Relaxed structures from a DFT study of the etch step (*N)2(*NH)Si(CF3) + HF(g) → (*N)2SiF(CF3) + *NH2 (HF breaking the Si-N back bond (to *NH)) on β-Si3N4(0001) with 6.0 NH2 and 6.0 NH per nm²

They can include metastable forms, forms that only their symmetry keeps from distorting, and reference structures, such as a clean host or a free molecule. Many lattices were held, and may come from another functional. Learned potentials proposed many of the starting structures, and made any amorphous part.

A slab (1 C, 4 F, 44 H, 68 N and 45 Si atoms), relaxed in r2SCAN+rVV10 with the first 60 atoms held:
162
Lattice="13.1581 0 0 -6.5791 11.3953 0 0 0 25" pbc="T T F"
H 10.907 0.976 6
H 6.859 1.361 6
H 1.971 1.461 6
H 4.328 4.775 6
H 0.28 5.159 6
H 8.55 5.26 6
H -2.251 8.573 6
H 6.859 8.958 6
H 1.971 9.058 6
H 4.546 1.866 6.36
H -0.657 2.727 6.36
H 9.269 3.005 6.359
H -2.033 5.664 6.36
H 5.922 6.525 6.36
H 2.689 6.803 6.359
H 4.546 9.463 6.36
H -0.657 10.323 6.36
H -3.89 10.602 6.359
N 8.772 0 7.197
Si 10.487 0.212 7.197
Si 7.731 1.379 7.197
Si 1.52 2.207 7.197
N -0.203 2.392 7.197
N 4.609 2.426 7.197
N 8.752 2.779 7.197
N 2.193 3.798 7.197
Si 3.908 4.011 7.197
Si 1.152 5.177 7.197
Si 8.099 6.006 7.197
N -1.97 6.225 7.197
N 6.376 6.191 7.197
N 2.173 6.577 7.197
N -4.386 7.597 7.197
Si -2.672 7.809 7.197
Si 7.731 8.975 7.197
Si 1.52 9.804 7.197
N -0.203 9.989 7.197
N 4.609 10.023 7.197
N -4.406 10.375 7.197
N 4.386 0 8.649
N 10.985 1.02 8.649
N 1.97 1.372 8.649
N 6.783 1.406 8.649
Si 5.059 1.591 8.649
Si -1.152 2.42 8.649
Si 9.251 3.586 8.649
N -2.193 3.799 8.649
N 4.406 4.818 8.649
N 0.203 5.205 8.649
N 8.549 5.171 8.649
Si -1.52 5.389 8.649
Si 5.427 6.218 8.649
Si 2.672 7.384 8.649
N 4.386 7.597 8.649
N -2.173 8.617 8.649
N 1.97 8.969 8.649
N 6.782 9.003 8.649
Si 5.059 9.188 8.649
Si -1.152 10.017 8.649
Si -3.908 11.183 8.649
N 8.774 0.002 10.126
Si 10.495 0.2 10.11
Si 7.739 1.389 10.098
Si 1.513 2.208 10.099
N -0.217 2.377 10.111
N 4.603 2.416 10.087
N 8.768 2.789 10.094
N 2.19 3.798 10.124
Si 3.911 4.006 10.096
Si 1.159 5.191 10.1
Si 8.088 6.008 10.1
N -1.969 6.202 10.096
N 6.364 6.193 10.089
N 2.181 6.591 10.096
N 8.769 7.599 10.126
Si -2.669 7.793 10.1
Si 7.731 8.988 10.106
Si 1.505 9.807 10.1
N -0.218 9.992 10.091
N 4.62 10.013 10.096
N -4.406 10.393 10.091
N 6.78 1.423 11.539
Si 5.064 1.584 11.535
N 4.408 4.82 11.539
N 8.546 5.174 11.547
Si 5.42 6.221 11.548
N -2.169 8.592 11.547
Si -1.169 9.995 11.547
N 10.984 0.992 11.584
N 1.983 1.376 11.561
Si -1.161 2.385 11.572
Si 9.249 3.598 11.556
N 0.212 5.207 11.55
Si -1.507 5.381 11.56
Si 2.665 7.41 11.556
N 4.384 7.605 11.646
N 1.936 8.973 11.551
N 6.79 9.023 11.56
Si 5.069 9.197 11.57
Si -3.903 11.177 11.555
N -2.19 11.391 11.634
N -2.179 3.781 11.678
N 4.536 2.468 12.897
N 8.721 2.733 12.93
N 6.428 6.219 12.926
N -2.006 6.253 12.937
N 2.151 6.558 12.945
N -0.184 9.988 12.936
N 4.51 10.051 12.938
N -4.391 10.306 12.921
Si 10.416 0.217 13.047
Si 7.693 1.371 13.003
N -0.116 2.323 12.988
Si 1.631 2.256 12.993
Si 3.915 4.06 13.009
Si 1.132 5.194 13.016
Si 8.123 6.007 13.01
Si -2.68 7.825 13.019
Si 7.723 8.961 13.026
Si 1.509 9.794 13.016
N 2.203 3.849 13.121
N 2.131 11.391 13.139
N -4.381 7.593 13.163
H 9.468 2.701 13.624
H -2.417 5.624 13.628
H 2.899 6.514 13.638
H 6.111 6.929 13.593
H -0.564 10.612 13.644
H -0.168 1.007 13.693
H 4.562 1.909 13.739
H -0.462 2.996 13.682
H 4.165 9.409 13.65
H -3.698 10.333 13.665
F -0.038 0.19 14.27
N 6.707 1.342 14.431
N 4.354 4.948 14.411
N 0.143 5.047 14.415
N 8.683 5.177 14.419
N -2.242 8.707 14.435
N 6.711 8.814 14.417
N 2.065 8.994 14.438
N 10.685 1.151 14.486
H 5.321 5.226 14.508
H 8.358 4.233 14.573
H -0.534 5.768 14.616
H 1.753 8.052 14.623
H -1.261 8.851 14.626
H 6.165 9.641 14.625
H 6.265 2.202 14.728
C 2.105 1.676 14.856
H 11.559 1.077 14.985
H 9.913 1.063 15.133
H 7.131 0.881 15.225
H 0.602 4.704 15.248
H 7.232 8.54 15.241
F 2.341 0.419 15.251
F 3.206 2.369 15.322
H 3.965 4.601 15.277
H 8.644 5.724 15.27
H -2.748 8.449 15.272
H 2.1 9.555 15.277
F 1.084 2.154 15.638

A slab (1 C, 4 F, 44 H, 68 N and 45 Si atoms), relaxed in r2SCAN+rVV10 with the first 60 atoms held:
162
Lattice="13.1581 0 0 -6.5791 11.3953 0 0 0 25" pbc="T T F"
H 10.907 0.976 6
H 6.859 1.361 6
H 1.971 1.461 6
H 4.328 4.775 6
H 0.28 5.159 6
H 8.55 5.26 6
H -2.251 8.573 6
H 6.859 8.958 6
H 1.971 9.058 6
H 4.546 1.866 6.36
H -0.657 2.727 6.36
H 9.269 3.005 6.359
H -2.033 5.664 6.36
H 5.922 6.525 6.36
H 2.689 6.803 6.359
H 4.546 9.463 6.36
H -0.657 10.323 6.36
H -3.89 10.602 6.359
N 8.772 0 7.197
Si 10.487 0.212 7.197
Si 7.731 1.379 7.197
Si 1.52 2.207 7.197
N -0.203 2.392 7.197
N 4.609 2.426 7.197
N 8.752 2.779 7.197
N 2.193 3.798 7.197
Si 3.908 4.011 7.197
Si 1.152 5.177 7.197
Si 8.099 6.006 7.197
N -1.97 6.225 7.197
N 6.376 6.191 7.197
N 2.173 6.577 7.197
N -4.386 7.597 7.197
Si -2.672 7.809 7.197
Si 7.731 8.975 7.197
Si 1.52 9.804 7.197
N -0.203 9.989 7.197
N 4.609 10.023 7.197
N -4.406 10.375 7.197
N 4.386 0 8.649
N 10.985 1.02 8.649
N 1.97 1.372 8.649
N 6.783 1.406 8.649
Si 5.059 1.591 8.649
Si -1.152 2.42 8.649
Si 9.251 3.586 8.649
N -2.193 3.799 8.649
N 4.406 4.818 8.649
N 0.203 5.205 8.649
N 8.549 5.171 8.649
Si -1.52 5.389 8.649
Si 5.427 6.218 8.649
Si 2.672 7.384 8.649
N 4.386 7.597 8.649
N -2.173 8.617 8.649
N 1.97 8.969 8.649
N 6.782 9.003 8.649
Si 5.059 9.188 8.649
Si -1.152 10.017 8.649
Si -3.908 11.183 8.649
Si 10.504 0.193 10.107
Si 7.739 1.38 10.099
Si 1.52 2.198 10.132
N -0.219 2.404 10.108
N 4.618 2.414 10.092
N 8.752 2.788 10.09
N 2.191 3.792 10.119
Si 3.909 3.997 10.099
Si 1.159 5.181 10.096
Si 8.073 6.011 10.101
N -1.968 6.219 10.08
N 6.348 6.178 10.101
N 2.175 6.587 10.091
N 8.769 7.596 10.13
Si -2.669 7.802 10.099
Si 7.74 8.99 10.103
Si 1.509 9.799 10.104
N -0.212 9.989 10.09
N 4.628 10.008 10.1
N -4.392 10.384 10.084
N 2.204 11.392 10.139
Si 5.081 1.583 11.546
Si -1.231 2.453 11.501
Si 9.209 3.618 11.54
N 0.201 5.197 11.543
Si -1.515 5.409 11.536
Si -1.161 9.998 11.549
Si -3.898 11.182 11.549
N 4.4 0 11.619
N 11.009 1.002 11.579
N 1.927 1.351 11.595
N 6.804 1.414 11.555
N 10.921 3.831 11.598
N 4.378 4.781 11.566
N 8.5 5.179 11.557
Si 5.398 6.179 11.567
Si 2.669 7.39 11.553
N 4.387 7.585 11.641
N -2.145 8.581 11.551
N 1.951 8.964 11.558
N 6.809 9.018 11.562
Si 5.09 9.167 11.558
N 4.564 2.44 12.927
N 8.751 2.721 12.921
N -2.027 6.246 12.924
N 2.182 6.492 12.923
N -0.155 10.016 12.931
N 4.553 10.022 12.932
N -4.275 10.224 12.884
Si 10.477 0.188 13.029
Si 7.724 1.359 13.02
N -0.32 2.632 13.03
Si 3.805 3.972 13.011
Si 1.162 5.13 12.995
Si 8.096 6.004 13.028
N 6.402 6.214 12.952
Si -2.686 7.824 13.02
Si 7.754 8.965 13.023
Si 1.536 9.796 13.021
N 2.099 3.693 13.125
Si 1.4 1.994 13.155
N 8.772 7.575 13.194
N 2.192 11.393 13.185
H -0.431 3.589 13.409
F 0.527 0.563 13.596
H -2.427 5.609 13.612
H 2.94 6.426 13.607
H 6.076 6.92 13.616
H 4.149 9.386 13.621
H -3.604 10.282 13.643
H -0.523 10.655 13.634
H 4.376 1.808 13.695
H -0.912 2.084 13.695
H 9.402 2.871 13.683
N 6.747 1.323 14.441
N 4.243 4.919 14.389
N 0.13 5.096 14.383
N 8.647 5.146 14.434
N -2.205 8.683 14.437
N 6.745 8.917 14.423
N 2.093 8.959 14.419
N 11.043 1.001 14.461
H 5.218 5.185 14.455
H -0.495 5.872 14.549
H 1.81 7.997 14.549
H 6.133 9.716 14.53
H 6.142 2.106 14.648
H 8.187 4.267 14.631
H -1.22 8.844 14.587
H 11.888 0.621 14.876
C 2.115 1.688 14.997
H 10.358 1.201 15.176
H 0.544 4.733 15.232
H 7.192 0.969 15.277
H 3.892 4.57 15.27
H 8.648 5.728 15.263
H -2.675 8.414 15.291
H 7.271 8.77 15.276
H 2.082 9.479 15.286
F 2.417 0.425 15.38
F 3.176 2.43 15.454
F 1.066 2.08 15.811

A slab (1 C, 4 F, 44 H, 68 N and 45 Si atoms), relaxed in r2SCAN+rVV10 with the first 60 atoms held:
162
Lattice="13.1581 0 0 -6.5791 11.3953 0 0 0 25" pbc="T T F"
H 10.907 0.976 6
H 6.859 1.361 6
H 1.971 1.461 6
H 4.328 4.775 6
H 0.28 5.159 6
H 8.55 5.26 6
H -2.251 8.573 6
H 6.859 8.958 6
H 1.971 9.058 6
H 4.546 1.866 6.36
H -0.657 2.727 6.36
H 9.269 3.005 6.359
H -2.033 5.664 6.36
H 5.922 6.525 6.36
H 2.689 6.803 6.359
H 4.546 9.463 6.36
H -0.657 10.323 6.36
H -3.89 10.602 6.359
N 8.772 0 7.197
Si 10.487 0.212 7.197
Si 7.731 1.379 7.197
Si 1.52 2.207 7.197
N -0.203 2.392 7.197
N 4.609 2.426 7.197
N 8.752 2.779 7.197
N 2.193 3.798 7.197
Si 3.908 4.011 7.197
Si 1.152 5.177 7.197
Si 8.099 6.006 7.197
N -1.97 6.225 7.197
N 6.376 6.191 7.197
N 2.173 6.577 7.197
N -4.386 7.597 7.197
Si -2.672 7.809 7.197
Si 7.731 8.975 7.197
Si 1.52 9.804 7.197
N -0.203 9.989 7.197
N 4.609 10.023 7.197
N -4.406 10.375 7.197
N 4.386 0 8.649
N 10.985 1.02 8.649
N 1.97 1.372 8.649
N 6.783 1.406 8.649
Si 5.059 1.591 8.649
Si -1.152 2.42 8.649
Si 9.251 3.586 8.649
N -2.193 3.799 8.649
N 4.406 4.818 8.649
N 0.203 5.205 8.649
N 8.549 5.171 8.649
Si -1.52 5.389 8.649
Si 5.427 6.218 8.649
Si 2.672 7.384 8.649
N 4.386 7.597 8.649
N -2.173 8.617 8.649
N 1.97 8.969 8.649
N 6.782 9.003 8.649
Si 5.059 9.188 8.649
Si -1.152 10.017 8.649
Si -3.908 11.183 8.649
N 8.761 0 10.134
Si 10.484 0.201 10.1
Si 7.726 1.39 10.102
N -0.215 2.371 10.113
N 4.612 2.419 10.081
N 8.737 2.793 10.089
Si 3.913 4.007 10.092
Si 1.156 5.177 10.107
Si 8.085 6.012 10.098
N -1.95 6.221 10.087
N 6.365 6.212 10.082
N 2.177 6.584 10.092
N -4.383 7.596 10.13
Si -2.663 7.795 10.1
Si 7.732 8.979 10.099
Si 1.511 9.797 10.104
N -0.212 9.976 10.093
N 4.616 10.014 10.093
N -4.41 10.381 10.081
Si 1.527 2.193 10.172
N 2.201 3.797 10.154
Si 5.043 1.546 11.499
Si -1.229 2.443 11.534
Si 9.21 3.613 11.546
N 4.45 4.821 11.531
Si -1.505 5.389 11.545
Si 5.432 6.246 11.54
Si -1.155 9.969 11.547
Si -3.892 11.161 11.528
N 10.962 1.008 11.556
N 2.095 1.386 11.614
N 6.764 1.436 11.558
N 10.911 3.832 11.572
N 0.213 5.173 11.56
N 8.496 5.178 11.557
Si 2.658 7.381 11.56
N 4.377 7.609 11.65
N -2.163 8.576 11.556
N 1.952 8.963 11.559
N 6.794 9.013 11.554
Si 5.073 9.196 11.557
N -2.174 11.355 11.606
N 4.351 2.379 12.89
N 8.727 2.728 12.936
N -2.003 6.246 12.933
N 6.431 6.277 12.922
N 2.173 6.449 12.914
N -0.16 9.982 12.93
N 4.562 10.069 12.935
N -4.331 10.252 12.886
Si 10.448 0.233 13.021
Si 7.707 1.358 13.015
N -0.384 2.575 12.975
Si 3.938 4.124 13.004
Si 1.141 5.065 13.032
Si 8.117 6.015 13.022
Si -2.678 7.813 13.027
Si 7.739 8.96 13.013
Si 1.529 9.788 13.023
N 2.267 3.77 13.248
N -4.38 7.591 13.191
N 2.161 11.383 13.158
Si 2.4 2.044 13.285
H -0.044 1.736 13.408
H 9.498 2.663 13.605
H -2.386 5.613 13.635
H 2.888 6.477 13.641
H 6.103 6.981 13.586
H 4.198 9.432 13.643
H 4.975 2.093 13.666
H -0.713 3.248 13.655
H -3.751 10.419 13.702
H -0.693 10.229 13.756
F 1.278 1.017 13.982
N 6.677 1.502 14.395
N 4.509 4.932 14.387
H 5.468 5.247 14.41
N 8.663 5.173 14.423
N 6.739 8.93 14.421
N 2.074 8.953 14.428
N 10.792 1.094 14.48
N 0.166 5.073 14.45
N -2.179 8.649 14.461
H 6.13 9.728 14.549
H 8.413 4.204 14.551
H -0.441 5.859 14.626
H 1.777 7.998 14.575
H 11.731 1.314 14.772
H -1.222 8.519 14.764
H 6.715 2.352 14.94
H 6.465 0.718 14.993
C 3.102 1.723 15.186
H -2.806 8.546 15.248
H 10.246 0.766 15.267
H 4.194 4.552 15.268
H 0.609 4.724 15.29
H 8.641 5.696 15.287
H 7.249 8.739 15.274
H 2.102 9.48 15.289
F 3.466 0.405 15.378
F 4.2 2.419 15.656
F 2.15 1.982 16.126

A slab (1 C, 4 F, 44 H, 68 N and 45 Si atoms), relaxed in r2SCAN+rVV10 with the first 60 atoms held:
162
Lattice="13.1581 0 0 -6.5791 11.3953 0 0 0 25" pbc="T T F"
H 10.907 0.976 6
H 6.859 1.361 6
H 1.971 1.461 6
H 4.328 4.775 6
H 0.28 5.159 6
H 8.55 5.26 6
H -2.251 8.573 6
H 6.859 8.958 6
H 1.971 9.058 6
H 4.546 1.866 6.36
H -0.657 2.727 6.36
H 9.269 3.005 6.359
H -2.033 5.664 6.36
H 5.922 6.525 6.36
H 2.689 6.803 6.359
H 4.546 9.463 6.36
H -0.657 10.323 6.36
H -3.89 10.602 6.359
N 8.772 0 7.197
Si 10.487 0.212 7.197
Si 7.731 1.379 7.197
Si 1.52 2.207 7.197
N -0.203 2.392 7.197
N 4.609 2.426 7.197
N 8.752 2.779 7.197
N 2.193 3.798 7.197
Si 3.908 4.011 7.197
Si 1.152 5.177 7.197
Si 8.099 6.006 7.197
N -1.97 6.225 7.197
N 6.376 6.191 7.197
N 2.173 6.577 7.197
N -4.386 7.597 7.197
Si -2.672 7.809 7.197
Si 7.731 8.975 7.197
Si 1.52 9.804 7.197
N -0.203 9.989 7.197
N 4.609 10.023 7.197
N -4.406 10.375 7.197
N 4.386 0 8.649
N 10.985 1.02 8.649
N 1.97 1.372 8.649
N 6.783 1.406 8.649
Si 5.059 1.591 8.649
Si -1.152 2.42 8.649
Si 9.251 3.586 8.649
N -2.193 3.799 8.649
N 4.406 4.818 8.649
N 0.203 5.205 8.649
N 8.549 5.171 8.649
Si -1.52 5.389 8.649
Si 5.427 6.218 8.649
Si 2.672 7.384 8.649
N 4.386 7.597 8.649
N -2.173 8.617 8.649
N 1.97 8.969 8.649
N 6.782 9.003 8.649
Si 5.059 9.188 8.649
Si -1.152 10.017 8.649
Si -3.908 11.183 8.649
N 8.773 -0.001 10.131
Si 10.491 0.198 10.096
Si 7.739 1.389 10.102
Si 1.506 2.21 10.094
N -0.22 2.385 10.1
N 4.616 2.41 10.097
N 8.759 2.792 10.097
N 2.191 3.797 10.121
Si 3.913 3.998 10.099
Si 1.159 5.19 10.102
Si 8.087 6.01 10.105
N -1.959 6.213 10.095
N 6.36 6.188 10.092
N 2.178 6.593 10.093
N -4.385 7.599 10.118
Si -2.666 7.798 10.102
Si 7.739 8.985 10.1
Si 1.504 9.804 10.102
N -0.22 9.987 10.096
N 4.62 10.012 10.094
N -4.4 10.391 10.095
Si 5.412 6.204 11.55
N 10.985 1.004 11.556
N 1.954 1.373 11.554
N 6.798 1.399 11.556
Si 5.08 1.578 11.551
Si -1.174 2.414 11.555
Si 9.239 3.618 11.554
N -2.195 3.802 11.635
N 4.401 4.801 11.55
N 0.221 5.212 11.557
N 8.536 5.192 11.561
Si -1.499 5.386 11.553
Si 2.669 7.404 11.552
N 4.386 7.597 11.637
N -2.169 8.593 11.558
N 1.952 8.977 11.558
N 6.798 9.016 11.552
Si 5.083 9.178 11.552
Si -1.166 9.997 11.558
Si -3.913 11.187 11.56
N -2.195 11.39 11.648
N 4.567 2.457 12.924
N 8.74 2.731 12.921
N 6.404 6.204 12.931
N -1.999 6.253 12.938
N 2.175 6.531 12.932
N -0.16 10.012 12.94
N 4.562 10.045 12.931
N -4.432 10.345 12.947
Si 10.46 0.208 12.99
Si 7.724 1.374 13.023
Si 1.513 2.237 12.971
N -0.181 2.411 12.956
Si 3.901 4.028 13.018
Si 1.148 5.173 13.026
Si 8.095 6.017 13.043
Si -2.684 7.819 13.026
Si 7.721 8.96 13.024
Si 1.531 9.8 13.025
N 2.194 3.796 13.144
N -4.383 7.6 13.148
N 8.767 0.002 13.193
H -0.533 3.084 13.642
H 2.921 6.496 13.627
H 6.056 6.861 13.63
H 4.175 9.408 13.627
H -0.525 10.658 13.64
H 4.413 1.845 13.717
H 9.292 2.98 13.739
H -2.192 5.606 13.697
H -3.716 10.34 13.672
N 6.744 1.327 14.448
N 4.314 4.901 14.44
N 0.207 5.1 14.45
N -2.252 8.705 14.438
N 6.72 8.836 14.421
N 2.093 8.975 14.433
H 12.044 0.928 14.546
N 11.029 0.992 14.483
N 8.377 5.239 14.544
H 7.961 4.321 14.629
H 5.28 5.138 14.62
H 1.788 8.019 14.564
H -1.276 8.888 14.622
C 1.839 1.413 14.727
H 6.182 2.14 14.663
H -0.43 5.832 14.717
H 6.132 9.622 14.655
H 10.813 2.343 14.784
F 3.063 0.873 14.993
F 10.668 3.362 15.022
H 9.299 5.188 14.957
F 0.931 0.471 15.099
H 0.565 4.584 15.239
H 7.2 8.483 15.24
H 10.639 0.482 15.273
H 7.235 1.013 15.275
H 3.824 4.622 15.28
H -2.757 8.459 15.278
H 2.012 9.503 15.292
F 1.689 2.411 15.659

A slab (1 C, 4 F, 44 H, 68 N and 45 Si atoms), relaxed in r2SCAN+rVV10 with the first 60 atoms held:
162
Lattice="13.1581 0 0 -6.5791 11.3953 0 0 0 25" pbc="T T F"
H 10.907 0.976 6
H 6.859 1.361 6
H 1.971 1.461 6
H 4.328 4.775 6
H 0.28 5.159 6
H 8.55 5.26 6
H -2.251 8.573 6
H 6.859 8.958 6
H 1.971 9.058 6
H 4.546 1.866 6.36
H -0.657 2.727 6.36
H 9.269 3.005 6.359
H -2.033 5.664 6.36
H 5.922 6.525 6.36
H 2.689 6.803 6.359
H 4.546 9.463 6.36
H -0.657 10.323 6.36
H -3.89 10.602 6.359
N 8.772 0 7.197
Si 10.487 0.212 7.197
Si 7.731 1.379 7.197
Si 1.52 2.207 7.197
N -0.203 2.392 7.197
N 4.609 2.426 7.197
N 8.752 2.779 7.197
N 2.193 3.798 7.197
Si 3.908 4.011 7.197
Si 1.152 5.177 7.197
Si 8.099 6.006 7.197
N -1.97 6.225 7.197
N 6.376 6.191 7.197
N 2.173 6.577 7.197
N -4.386 7.597 7.197
Si -2.672 7.809 7.197
Si 7.731 8.975 7.197
Si 1.52 9.804 7.197
N -0.203 9.989 7.197
N 4.609 10.023 7.197
N -4.406 10.375 7.197
N 4.386 0 8.649
N 10.985 1.02 8.649
N 1.97 1.372 8.649
N 6.783 1.406 8.649
Si 5.059 1.591 8.649
Si -1.152 2.42 8.649
Si 9.251 3.586 8.649
N -2.193 3.799 8.649
N 4.406 4.818 8.649
N 0.203 5.205 8.649
N 8.549 5.171 8.649
Si -1.52 5.389 8.649
Si 5.427 6.218 8.649
Si 2.672 7.384 8.649
N 4.386 7.597 8.649
N -2.173 8.617 8.649
N 1.97 8.969 8.649
N 6.782 9.003 8.649
Si 5.059 9.188 8.649
Si -1.152 10.017 8.649
Si -3.908 11.183 8.649
Si 10.49 0.195 10.093
Si 7.74 1.388 10.101
Si 1.512 2.211 10.092
N -0.214 2.382 10.096
N 4.619 2.414 10.097
N 8.76 2.789 10.096
N 2.193 3.8 10.12
Si 3.914 4.002 10.1
Si 1.153 5.187 10.108
Si 8.09 6.011 10.102
N -1.965 6.217 10.096
N 6.362 6.187 10.094
N 2.175 6.592 10.101
N -4.388 7.601 10.107
Si -2.67 7.805 10.098
Si 7.739 8.987 10.098
Si 1.505 9.8 10.104
N -0.217 9.991 10.093
N 4.614 10.007 10.096
N -4.404 10.395 10.094
N 2.194 11.391 10.134
Si -1.171 2.414 11.543
Si 9.249 3.617 11.549
N -2.2 8.633 11.536
N 6.794 9.018 11.547
Si -1.17 10.007 11.549
N 4.386 0.006 11.647
N 10.985 1.002 11.552
N 1.962 1.377 11.55
N 6.803 1.406 11.558
Si 5.084 1.585 11.552
N -2.19 3.796 11.615
N 4.409 4.801 11.554
N 0.211 5.197 11.569
N 8.556 5.194 11.551
Si -1.517 5.393 11.562
Si 5.43 6.198 11.563
Si 2.67 7.393 11.566
N 1.953 8.97 11.563
Si 5.081 9.173 11.553
Si -3.91 11.188 11.559
N 4.39 7.588 11.654
N -0.173 2.395 12.941
N 4.58 2.458 12.931
N 8.76 2.725 12.921
N 6.43 6.186 12.946
N -2.004 6.272 12.934
N -0.163 10.015 12.931
N 4.563 10.043 12.934
N -4.438 10.357 12.948
Si 10.456 0.202 12.977
Si 7.728 1.378 13.025
Si 1.52 2.231 12.971
Si 3.905 4.023 13.015
Si 1.147 5.163 13.028
Si 8.135 6.015 13.039
N 2.184 6.519 12.961
Si -2.681 7.831 13.005
Si 7.725 8.964 13.013
Si 1.526 9.801 13.023
N 2.2 3.789 13.125
N -4.378 7.612 13.108
N 8.766 0.002 13.193
H 2.968 6.439 13.612
H 6.097 6.869 13.629
H 4.166 9.408 13.627
H -0.537 10.646 13.638
H 4.418 1.842 13.719
H -0.619 2.894 13.707
H 9.306 2.985 13.737
H -1.406 6.047 13.736
H -3.721 10.342 13.673
N 6.752 1.332 14.45
N 4.304 4.906 14.439
N -2.241 8.705 14.425
N 6.73 8.82 14.415
N 2.09 8.979 14.432
N 11.035 0.969 14.492
N 8.491 5.245 14.528
N 0.177 5.298 14.457
H 1.808 8.013 14.531
H 12.033 0.786 14.602
H 5.269 5.157 14.606
H -1.258 8.855 14.599
C 1.835 1.418 14.731
H 6.19 2.141 14.676
H 10.977 2.273 14.74
H 7.99 4.382 14.695
H 6.133 9.597 14.657
H -0.406 4.534 14.788
H 9.466 5.098 14.764
F 11.037 3.355 14.944
F 3.059 0.879 15.001
F 0.925 0.471 15.101
H 0.682 5.678 15.248
H 7.225 8.477 15.229
H 10.559 0.51 15.266
H 7.218 0.979 15.275
H 3.839 4.592 15.282
H -2.712 8.378 15.259
H 1.968 9.488 15.299
F 1.677 2.416 15.654

A slab (1 C, 4 F, 44 H, 68 N and 45 Si atoms), relaxed in r2SCAN+rVV10 with the first 60 atoms held:
162
Lattice="13.1581 0 0 -6.5791 11.3953 0 0 0 25" pbc="T T F"
H 10.907 0.976 6
H 6.859 1.361 6
H 1.971 1.461 6
H 4.328 4.775 6
H 0.28 5.159 6
H 8.55 5.26 6
H -2.251 8.573 6
H 6.859 8.958 6
H 1.971 9.058 6
H 4.546 1.866 6.36
H -0.657 2.727 6.36
H 9.269 3.005 6.359
H -2.033 5.664 6.36
H 5.922 6.525 6.36
H 2.689 6.803 6.359
H 4.546 9.463 6.36
H -0.657 10.323 6.36
H -3.89 10.602 6.359
N 8.772 0 7.197
Si 10.487 0.212 7.197
Si 7.731 1.379 7.197
Si 1.52 2.207 7.197
N -0.203 2.392 7.197
N 4.609 2.426 7.197
N 8.752 2.779 7.197
N 2.193 3.798 7.197
Si 3.908 4.011 7.197
Si 1.152 5.177 7.197
Si 8.099 6.006 7.197
N -1.97 6.225 7.197
N 6.376 6.191 7.197
N 2.173 6.577 7.197
N -4.386 7.597 7.197
Si -2.672 7.809 7.197
Si 7.731 8.975 7.197
Si 1.52 9.804 7.197
N -0.203 9.989 7.197
N 4.609 10.023 7.197
N -4.406 10.375 7.197
N 4.386 0 8.649
N 10.985 1.02 8.649
N 1.97 1.372 8.649
N 6.783 1.406 8.649
Si 5.059 1.591 8.649
Si -1.152 2.42 8.649
Si 9.251 3.586 8.649
N -2.193 3.799 8.649
N 4.406 4.818 8.649
N 0.203 5.205 8.649
N 8.549 5.171 8.649
Si -1.52 5.389 8.649
Si 5.427 6.218 8.649
Si 2.672 7.384 8.649
N 4.386 7.597 8.649
N -2.173 8.617 8.649
N 1.97 8.969 8.649
N 6.782 9.003 8.649
Si 5.059 9.188 8.649
Si -1.152 10.017 8.649
Si -3.908 11.183 8.649
N 8.773 0 10.128
Si 10.493 0.199 10.101
Si 7.74 1.389 10.101
Si 1.506 2.212 10.091
N -0.219 2.389 10.097
N 4.613 2.413 10.095
N 8.759 2.794 10.095
N 2.192 3.799 10.129
Si 3.913 4.002 10.101
Si 1.158 5.193 10.102
Si 8.085 6.007 10.102
N -1.961 6.212 10.094
N 6.359 6.189 10.094
N 2.182 6.591 10.095
N -4.387 7.597 10.128
Si -2.666 7.797 10.102
Si 7.736 8.986 10.103
Si 1.507 9.805 10.102
N -0.218 9.989 10.093
N 4.618 10.01 10.094
N -4.4 10.39 10.094
N 1.96 1.372 11.549
Si 5.078 1.582 11.549
N 10.989 1.002 11.556
N 6.795 1.413 11.553
Si -1.173 2.408 11.553
Si 9.242 3.606 11.558
N -2.194 3.801 11.649
N 4.407 4.804 11.555
N 0.216 5.217 11.556
N 8.533 5.179 11.556
Si -1.505 5.39 11.558
Si 5.417 6.208 11.558
Si 2.668 7.403 11.557
N 4.387 7.598 11.647
N -2.171 8.602 11.553
N 1.95 8.973 11.555
N 6.795 9.022 11.556
Si 5.076 9.187 11.558
Si -1.161 10 11.555
Si -3.906 11.186 11.556
N -2.19 11.392 11.645
N -0.164 2.425 12.943
N 4.561 2.456 12.922
N 8.747 2.729 12.936
N 6.42 6.214 12.94
N -2.013 6.259 12.937
N 2.17 6.527 12.938
N -0.159 10.008 12.938
N 4.558 10.054 12.936
N -4.416 10.344 12.945
Si 10.469 0.23 13.022
Si 7.724 1.364 13.017
Si 1.523 2.241 12.96
Si 3.905 4.03 13.02
Si 1.141 5.17 13.021
Si 8.117 6.016 13.019
Si -2.683 7.83 13.021
Si 7.718 8.973 13.027
Si 1.536 9.802 13.022
N 2.198 3.8 13.158
N -4.388 7.609 13.174
N 2.186 11.392 13.174
H 9.503 2.672 13.622
H -0.485 3.138 13.605
H -2.429 5.628 13.624
H 2.916 6.499 13.634
H 6.09 6.908 13.616
H 4.145 9.418 13.62
H -0.518 10.66 13.634
H 4.445 1.85 13.725
H -3.686 10.321 13.656
N 10.894 1.152 14.416
N 6.732 1.313 14.437
N 4.33 4.905 14.437
N 0.148 5.062 14.422
N 8.689 5.188 14.422
N -2.247 8.728 14.428
N 6.706 8.863 14.419
N 2.104 8.979 14.426
H 11.871 1.388 14.513
H 8.394 4.231 14.558
H 5.3 5.149 14.584
H -0.52 5.798 14.603
H 1.786 8.038 14.605
H -1.267 8.911 14.592
H 6.029 9.598 14.567
C 1.833 1.414 14.717
H 6.214 2.15 14.67
F 0.931 0.424 15.044
F 3.052 0.904 15.023
H 10.538 0.778 15.287
H 7.226 0.976 15.254
H 3.872 4.612 15.29
H 0.6 4.732 15.264
H 8.635 5.72 15.281
H -2.717 8.441 15.277
H 7.196 8.656 15.28
H 2.16 9.529 15.272
F 1.604 2.381 15.659
H 12.953 0.006 16.343
F 5.704 11.038 16.878
